Relaxed structures from a DFT study of interstitial Ni at the P core of the 30° Shockley partial in GaP (F-43m)

They can include metastable forms and reference structures, such as a clean host or a free molecule. Learned potentials proposed many of the starting structures, and made any amorphous part.

The defect in the dipole's cell (Ga288NiP288, charge -1, net moment 1 μB), relaxed in r2SCAN:
577
Lattice="20.6184 -18.908 0.9328 19.5518 18.908 -0.8187 0 0 15.4207" pbc="T T T"
P 12.017 9.055 -0.368
Ga 27.628 9.861 -0.253
P 16.527 5.894 -0.194
Ga 18.76 6.676 -0.152
Ga 25.442 6.687 -0.19
P 18.743 9.036 -0.16
P 25.419 9.047 -0.186
Ga 14.262 9.826 -0.237
P 14.291 12.192 -0.204
Ga 23.286 3.537 -0.097
P 23.225 5.896 -0.145
Ga 20.973 9.824 -0.145
P 20.986 12.186 -0.106
Ga 16.534 12.971 -0.124
Ga 23.211 12.981 -0.122
P 16.599 15.331 -0.037
P 23.254 15.341 -0.043
Ga 18.842 16.132 -0.005
Ga 14.553 0.396 0.067
P 16.887 -3.544 0.21
Ga 25.83 -2.743 0.221
Ga 12.468 -2.768 0.297
P 30.429 -3.445 0.382
Ga 10.301 -5.939 0.522
Ga 30.411 -5.832 0.468
P 8.077 -6.702 0.609
P 10.295 -3.601 0.586
Ga 5.922 -2.754 0.73
Ga 32.697 -2.701 0.826
P 6.05 -0.386 0.863
Ga 3.86 0.411 0.946
Ga 10.418 0.341 1.05
P 39.642 -0.407 1.071
Ga 37.44 0.395 1.126
P 4.051 2.776 1.144
P 32.87 -0.355 1.234
Ga 6.302 3.567 1.191
P 6.376 5.928 1.291
P 10.828 2.691 1.399
Ga 33.164 3.604 1.448
Ga 8.633 6.675 1.448
P 33.201 5.953 1.488
Ga 10.894 9.862 1.537
P 30.952 2.889 1.613
P 13.121 5.838 1.618
Ga 28.758 6.738 1.62
P 28.744 9.083 1.649
Ga 13.12 3.446 1.651
P 26.559 5.907 1.728
Ga 15.367 6.645 1.715
P 15.374 9.018 1.702
P 17.717 2.742 1.814
P 24.405 2.751 1.834
Ga 19.94 3.53 1.835
Ga 26.614 3.545 1.776
P 19.882 5.889 1.782
Ga 22.107 6.676 1.782
P 22.084 9.036 1.778
Ga 17.613 9.809 1.764
Ga 24.306 9.826 1.751
P 17.638 12.175 1.804
P 24.309 12.185 1.791
Ga 19.871 12.968 1.83
P 28.89 -0.388 1.88
Ga 24.536 0.391 1.93
P 19.928 15.331 1.914
Ga 22.159 16.137 1.905
P 15.643 -0.403 2.017
P 22.326 -0.401 1.963
Ga 17.849 0.385 1.971
P 18.009 -16.145 2.127
Ga 20.231 -15.345 2.092
P 20.237 -3.544 2.104
Ga 15.765 -2.761 2.136
Ga 22.459 -2.758 2.102
P 20.296 -12.984 2.166
Ga 15.865 -12.184 2.23
Ga 22.527 -12.194 2.168
P 22.551 -9.832 2.197
Ga 18.09 -9.044 2.207
Ga 24.786 -9.047 2.232
P 18.071 -6.687 2.192
P 24.78 -6.684 2.21
Ga 20.293 -5.901 2.169
P 13.565 -3.562 2.234
P 26.976 -3.532 2.19
Ga 29.208 -2.707 2.233
Ga 30.942 0.631 2.243
P 15.871 -9.83 2.256
Ga 13.617 -5.913 2.275
Ga 27.017 -5.893 2.275
P 29.276 -9.852 2.362
Ga 11.419 -9.061 2.386
P 11.407 -6.713 2.428
P 31.536 -6.664 2.43
Ga 6.973 -5.925 2.556
Ga 33.788 -5.912 2.646
P 7 -3.572 2.63
Ga 9.221 -2.795 2.564
P 33.842 -3.549 2.735
Ga 36.108 -2.779 2.831
Ga 7.152 0.394 2.831
P 9.296 -0.472 2.885
P 2.754 -0.4 2.866
Ga 0.551 0.401 2.917
P 36.338 -0.42 3.035
Ga 34.146 0.361 3.132
P 7.4 2.744 3.124
P 34.246 2.752 3.332
Ga 9.697 3.398 3.336
P 9.757 5.809 3.391
Ga 32.096 6.725 3.434
P 29.857 6.023 3.548
Ga 11.995 6.639 3.521
P 12.009 9.027 3.487
P 14.318 2.708 3.632
Ga 29.885 3.7 3.552
Ga 14.251 9.816 3.617
Ga 27.63 9.831 3.598
P 27.726 2.761 3.696
Ga 16.554 3.511 3.709
P 16.514 5.875 3.657
P 23.226 5.891 3.707
Ga 18.748 6.663 3.7
Ga 25.443 6.682 3.662
P 18.736 9.025 3.693
P 25.414 9.037 3.667
Ga 20.965 9.815 3.708
P 14.278 12.187 3.652
P 20.978 12.177 3.748
Ga 16.521 12.966 3.733
Ga 23.203 12.97 3.732
Ga 27.803 0.377 3.822
P 21.07 2.744 3.772
Ga 23.284 3.531 3.755
P 16.579 15.329 3.827
P 23.246 15.332 3.813
P 19.003 -0.403 3.894
P 25.608 -0.402 3.895
Ga 14.472 0.36 3.928
Ga 21.207 0.387 3.878
Ga 18.819 16.13 3.853
P 21.328 -16.138 4.013
Ga 23.565 -15.34 4.017
Ga 19.113 -2.76 4.021
Ga 16.902 -15.351 4.071
P 16.962 -12.987 4.14
P 23.638 -12.977 4.097
Ga 19.184 -12.196 4.101
P 19.201 -9.834 4.13
Ga 21.428 -9.047 4.122
P 21.414 -6.687 4.104
Ga 16.955 -5.907 4.122
Ga 23.644 -5.904 4.123
P 16.903 -3.552 4.057
P 23.591 -3.546 4.051
Ga 25.819 -2.752 4.083
P 12.32 -0.508 4.104
Ni 10.562 0.809 4.105
Ga 25.881 -12.192 4.15
P 25.914 -9.825 4.173
Ga 14.76 -9.053 4.195
P 14.742 -6.702 4.187
P 28.173 -6.664 4.228
P 30.443 -3.443 4.232
Ga 12.45 -2.811 4.189
P 12.546 -9.842 4.283
Ga 28.16 -9.044 4.269
Ga 30.415 -5.832 4.321
Ga 10.288 -5.966 4.387
P 8.067 -6.731 4.461
P 10.267 -3.625 4.467
Ga 5.918 -2.781 4.587
Ga 32.733 -2.733 4.668
Ga 31.009 0.627 4.724
P 6.053 -0.414 4.75
Ga 3.861 0.404 4.816
P 39.586 -0.407 4.937
Ga 37.384 0.395 5.005
P 4.054 2.77 5.01
P 33.057 -0.413 5.078
Ga 6.309 3.552 5.057
P 6.379 5.913 5.152
Ga 33.183 3.609 5.282
P 33.207 5.955 5.343
Ga 8.644 6.638 5.297
P 10.949 2.624 5.367
P 30.986 2.871 5.43
Ga 10.892 9.851 5.388
Ga 13.182 3.483 5.525
P 13.143 5.858 5.479
Ga 28.753 6.735 5.502
P 28.743 9.076 5.515
Ga 26.604 3.545 5.612
P 19.879 5.885 5.634
P 26.553 5.905 5.584
Ga 15.383 6.657 5.569
Ga 22.104 6.668 5.633
P 15.379 9.024 5.555
P 22.075 9.025 5.632
Ga 17.616 9.81 5.618
Ga 24.297 9.806 5.605
P 24.289 12.16 5.647
P 29.064 -0.339 5.725
P 17.717 2.739 5.66
P 24.397 2.749 5.689
Ga 19.94 3.526 5.685
P 17.637 12.172 5.656
Ga 19.868 12.965 5.682
P 15.702 -0.42 5.823
P 22.307 -0.404 5.83
Ga 17.891 0.384 5.808
Ga 24.507 0.39 5.808
P 19.918 15.326 5.764
Ga 22.143 16.134 5.754
P 17.994 -16.144 5.986
Ga 20.219 -15.343 5.95
P 20.29 -12.981 6.022
Ga 22.521 -12.189 6.025
Ga 20.291 -5.903 6.026
P 20.235 -3.546 5.961
P 26.996 -3.514 6.041
Ga 15.792 -2.775 5.985
Ga 22.455 -2.76 5.959
Ga 15.869 -12.183 6.082
P 15.872 -9.83 6.114
P 22.549 -9.826 6.052
Ga 18.09 -9.045 6.064
Ga 24.786 -9.04 6.09
P 18.071 -6.689 6.051
P 24.785 -6.676 6.065
Ga 13.636 -5.953 6.135
Ga 27.025 -5.881 6.128
P 13.604 -3.608 6.082
Ga 29.235 -2.675 6.08
P 29.28 -9.879 6.214
Ga 11.43 -9.106 6.231
Ga 11.218 0.101 6.178
P 11.432 -6.773 6.255
P 31.531 -6.672 6.285
Ga 6.954 -5.976 6.409
Ga 33.782 -5.914 6.509
P 6.946 -3.632 6.496
Ga 9.164 -2.922 6.456
P 33.827 -3.549 6.613
Ga 36.089 -2.769 6.697
P 2.713 -0.403 6.704
Ga 7.071 0.394 6.728
Ga 0.527 0.405 6.754
P 36.267 -0.404 6.929
P 7.441 2.727 6.986
Ga 34.057 0.421 7.052
P 9.132 -0.634 7.171
P 34.231 2.786 7.2
Ga 9.75 3.396 7.239
P 9.77 5.804 7.254
Ga 32.093 6.714 7.298
P 12.012 9.033 7.341
Ga 29.891 3.593 7.388
P 29.872 5.949 7.398
Ga 12.004 6.649 7.377
P 14.368 2.73 7.503
P 27.707 2.775 7.543
P 16.53 5.889 7.514
Ga 25.439 6.674 7.519
P 18.739 9.031 7.55
P 25.412 9.03 7.522
Ga 14.257 9.815 7.472
Ga 27.624 9.83 7.455
P 14.285 12.183 7.506
Ga 27.879 0.423 7.618
P 21.069 2.744 7.627
Ga 16.593 3.53 7.57
Ga 23.284 3.532 7.611
P 23.221 5.89 7.563
Ga 18.761 6.671 7.556
Ga 20.967 9.815 7.564
P 20.971 12.175 7.604
Ga 16.527 12.965 7.586
Ga 23.193 12.961 7.586
P 25.665 -0.388 7.724
Ga 14.661 0.391 7.746
Ga 21.198 0.386 7.745
P 16.589 15.326 7.675
P 23.215 15.321 7.665
Ga 18.828 16.13 7.709
P 18.995 -0.403 7.761
P 21.323 -16.136 7.866
Ga 16.898 -15.346 7.933
Ga 23.56 -15.335 7.872
P 23.635 -12.974 7.95
P 16.906 -3.555 7.921
P 23.598 -3.537 7.905
Ga 19.116 -2.76 7.881
Ga 25.828 -2.741 7.93
P 12.532 -0.501 7.946
P 16.959 -12.984 7.999
Ga 19.181 -12.194 7.959
Ga 25.881 -12.198 8.005
P 19.201 -9.832 7.987
P 25.913 -9.829 8.027
Ga 21.428 -9.044 7.978
P 21.417 -6.684 7.96
Ga 16.955 -5.912 7.983
Ga 23.647 -5.897 7.976
Ga 12.519 -2.866 8.03
Ga 14.758 -9.067 8.058
Ga 28.16 -9.051 8.115
P 14.745 -6.717 8.058
P 28.17 -6.67 8.079
P 30.428 -3.448 8.091
P 12.537 -9.845 8.156
Ga 10.326 -6.072 8.209
Ga 30.41 -5.836 8.175
P 10.356 -3.76 8.248
P 8.073 -6.74 8.313
Ga 5.872 -2.789 8.438
Ga 32.697 -2.702 8.536
P 5.902 -0.412 8.585
Ga 3.753 0.426 8.665
P 39.615 -0.409 8.793
Ga 37.421 0.395 8.842
P 32.871 -0.356 8.945
P 4.053 2.777 8.862
Ga 6.33 3.541 8.915
P 6.381 5.907 9.005
Ga 8.643 6.652 9.147
Ga 33.163 3.603 9.164
P 33.2 5.951 9.21
Ga 10.893 9.859 9.241
P 10.981 2.687 9.256
P 30.951 2.889 9.326
P 13.159 5.885 9.333
Ga 28.758 6.733 9.334
P 9.2 -0.628 9.422
Ga 13.213 3.518 9.392
P 26.558 5.906 9.44
Ga 15.398 6.672 9.426
P 15.386 9.037 9.413
P 28.745 9.078 9.364
P 17.731 2.747 9.525
P 24.404 2.751 9.545
Ga 19.951 3.533 9.544
Ga 26.613 3.544 9.488
P 19.886 5.891 9.492
Ga 22.109 6.675 9.492
P 22.082 9.033 9.488
Ga 17.623 9.819 9.475
Ga 24.304 9.816 9.459
P 17.64 12.181 9.516
P 24.3 12.172 9.496
Ga 19.872 12.97 9.542
P 28.89 -0.387 9.59
Ga 24.537 0.392 9.643
P 19.921 15.331 9.627
Ga 22.148 16.134 9.619
P 15.707 -0.406 9.717
P 22.328 -0.399 9.68
Ga 11.298 0.375 9.694
Ga 17.899 0.392 9.684
P 18 -16.144 9.839
Ga 20.22 -15.341 9.805
P 20.241 -3.543 9.819
Ga 15.801 -2.767 9.848
Ga 22.462 -2.756 9.815
P 20.29 -12.98 9.877
Ga 15.865 -12.188 9.945
Ga 22.519 -12.189 9.88
P 22.547 -9.828 9.907
Ga 18.091 -9.046 9.922
Ga 24.781 -9.041 9.941
P 18.074 -6.689 9.91
P 24.778 -6.68 9.918
Ga 20.295 -5.901 9.883
P 26.974 -3.529 9.897
Ga 29.207 -2.706 9.941
P 15.873 -9.835 9.976
Ga 13.631 -5.95 9.997
Ga 27.015 -5.89 9.979
P 13.609 -3.6 9.963
Ga 30.943 0.63 9.955
P 29.28 -9.868 10.064
Ga 11.425 -9.081 10.11
P 31.534 -6.667 10.137
Ga 9.206 -2.906 10.105
P 11.418 -6.737 10.152
Ga 6.964 -5.955 10.255
P 6.979 -3.607 10.316
Ga 33.787 -5.913 10.355
P 33.84 -3.55 10.446
Ga 7.201 0.388 10.397
Ga 36.106 -2.78 10.545
P 2.714 -0.404 10.591
Ga 0.522 0.405 10.639
P 36.334 -0.421 10.755
Ga 34.143 0.36 10.848
P 7.496 2.721 10.829
P 34.245 2.75 11.047
Ga 9.786 3.466 11.109
P 9.77 5.855 11.11
Ga 12.012 6.671 11.232
Ga 32.095 6.732 11.157
P 12.017 9.05 11.196
Ga 29.885 3.702 11.265
P 29.857 6.025 11.264
Ga 14.261 9.83 11.329
Ga 27.637 9.849 11.31
P 14.365 2.747 11.366
P 27.726 2.762 11.409
Ga 16.595 3.535 11.43
P 16.534 5.895 11.371
P 23.23 5.897 11.419
Ga 18.765 6.677 11.412
Ga 25.447 6.691 11.374
P 18.747 9.037 11.405
P 25.421 9.049 11.378
Ga 20.975 9.824 11.42
P 14.283 12.198 11.364
Ga 16.527 12.972 11.446
Ga 23.215 12.979 11.441
Ga 27.804 0.379 11.534
P 21.074 2.748 11.486
Ga 23.288 3.536 11.468
P 20.989 12.186 11.458
P 16.583 15.333 11.541
P 23.267 15.341 11.514
P 12.352 -0.437 11.618
P 19.007 -0.399 11.623
P 25.609 -0.4 11.609
Ga 14.548 0.397 11.6
Ga 21.212 0.391 11.599
Ga 18.825 16.132 11.569
P 21.323 -16.135 11.721
Ga 23.561 -15.334 11.725
Ga 19.12 -2.757 11.738
Ga 16.899 -15.352 11.785
P 23.635 -12.973 11.804
Ga 19.182 -12.195 11.816
P 19.202 -9.834 11.845
Ga 21.428 -9.046 11.834
P 21.416 -6.686 11.818
Ga 16.958 -5.906 11.839
Ga 23.645 -5.901 11.834
P 16.909 -3.548 11.781
P 23.592 -3.544 11.764
Ga 25.82 -2.751 11.794
P 16.962 -12.989 11.855
Ga 25.878 -12.188 11.852
P 25.912 -9.821 11.875
Ga 14.762 -9.056 11.916
P 14.747 -6.707 11.916
P 28.171 -6.656 11.929
P 30.443 -3.441 11.941
Ga 12.462 -2.792 11.859
P 12.543 -9.831 12.017
Ga 28.157 -9.032 11.961
Ga 30.415 -5.83 12.028
Ga 10.281 -5.895 12.07
P 10.248 -3.519 12.105
P 8.075 -6.706 12.169
Ga 5.944 -2.769 12.287
Ga 32.733 -2.733 12.379
P 6.143 -0.4 12.377
Ga 31.009 0.627 12.436
Ga 3.919 0.405 12.474
P 39.589 -0.407 12.665
Ga 37.386 0.395 12.726
P 4.073 2.772 12.7
Ga 6.328 3.551 12.742
P 33.056 -0.414 12.792
P 6.383 5.921 12.841
Ga 33.183 3.609 12.996
Ga 8.627 6.707 12.985
P 10.964 2.734 13.104
P 30.986 2.872 13.142
P 33.208 5.956 13.058
Ga 10.895 9.869 13.097
Ga 13.199 3.538 13.246
P 13.161 5.902 13.19
Ga 28.755 6.751 13.215
P 28.743 9.096 13.229
Ga 26.606 3.552 13.324
P 19.887 5.893 13.349
P 26.557 5.915 13.296
Ga 15.4 6.68 13.281
Ga 22.111 6.679 13.346
P 15.39 9.043 13.267
P 22.088 9.04 13.344
Ga 17.628 9.823 13.329
Ga 24.311 9.831 13.316
P 29.064 -0.338 13.436
P 17.724 2.748 13.383
P 24.399 2.753 13.402
Ga 19.947 3.533 13.402
P 17.65 12.184 13.368
P 24.314 12.191 13.357
Ga 19.882 12.975 13.394
P 22.307 -0.402 13.548
Ga 11.26 0.397 13.465
Ga 17.862 0.39 13.524
Ga 24.508 0.393 13.522
P 19.942 15.336 13.474
Ga 22.176 16.143 13.463
P 15.654 -0.4 13.555
P 17.995 -16.144 13.697
Ga 20.22 -15.343 13.661
P 20.292 -12.981 13.733
Ga 22.522 -12.188 13.736
Ga 20.293 -5.902 13.74
P 20.236 -3.544 13.679
Ga 15.776 -2.758 13.694
Ga 22.456 -2.758 13.674
Ga 15.87 -12.183 13.798
P 15.875 -9.83 13.831
P 22.552 -9.826 13.762
Ga 18.092 -9.043 13.778
Ga 24.788 -9.038 13.796
P 18.072 -6.686 13.767
P 24.787 -6.674 13.774
Ga 13.619 -5.917 13.838
Ga 27.027 -5.88 13.836
P 13.576 -3.564 13.787
P 26.998 -3.514 13.751
Ga 29.236 -2.675 13.791
P 29.273 -9.831 13.911
Ga 11.415 -9.042 13.947
P 11.399 -6.686 13.974
P 31.534 -6.658 13.995
Ga 6.979 -5.92 14.12
Ga 9.208 -2.751 14.137
Ga 33.786 -5.907 14.221
P 7.003 -3.566 14.198
P 33.831 -3.544 14.324
Ga 36.093 -2.767 14.41
P 2.791 -0.395 14.398
P 9.297 -0.411 14.418
Ga 7.163 0.449 14.37
Ga 0.581 0.402 14.46
P 36.268 -0.403 14.645
P 7.439 2.792 14.685
Ga 34.059 0.42 14.765
P 34.235 2.785 14.91
Ga 9.718 3.568 14.907
P 9.745 5.925 14.936
Ga 32.089 6.731 15.002
Ga 29.892 3.598 15.098
P 29.873 5.956 15.106
Ga 12.003 6.677 15.086
P 14.355 2.74 15.21
Ga 27.881 0.424 15.328
P 21.07 2.746 15.342
P 27.708 2.778 15.253
Ga 16.582 3.535 15.288
P 12.385 -0.425 15.448
P 25.668 -0.39 15.435
P 18.971 -0.4 15.474
Ga 21.181 0.387 15.456
P 21.335 -16.138 15.569
Ga 16.902 -15.347 15.645
Ga 23.572 -15.341 15.57
P 23.601 -3.539 15.616
Ga 19.101 -2.757 15.591
P 16.963 -12.985 15.71
P 23.642 -12.978 15.655
Ga 19.185 -12.195 15.671
Ga 25.885 -12.194 15.703
P 19.206 -9.833 15.698
P 25.914 -9.826 15.732
Ga 21.432 -9.045 15.689
P 21.42 -6.685 15.671
Ga 16.945 -5.902 15.691
Ga 23.65 -5.899 15.688
Ga 14.752 -9.049 15.764
Ga 28.158 -9.038 15.829
P 14.73 -6.695 15.76
P 28.17 -6.661 15.792
P 12.53 -9.823 15.855
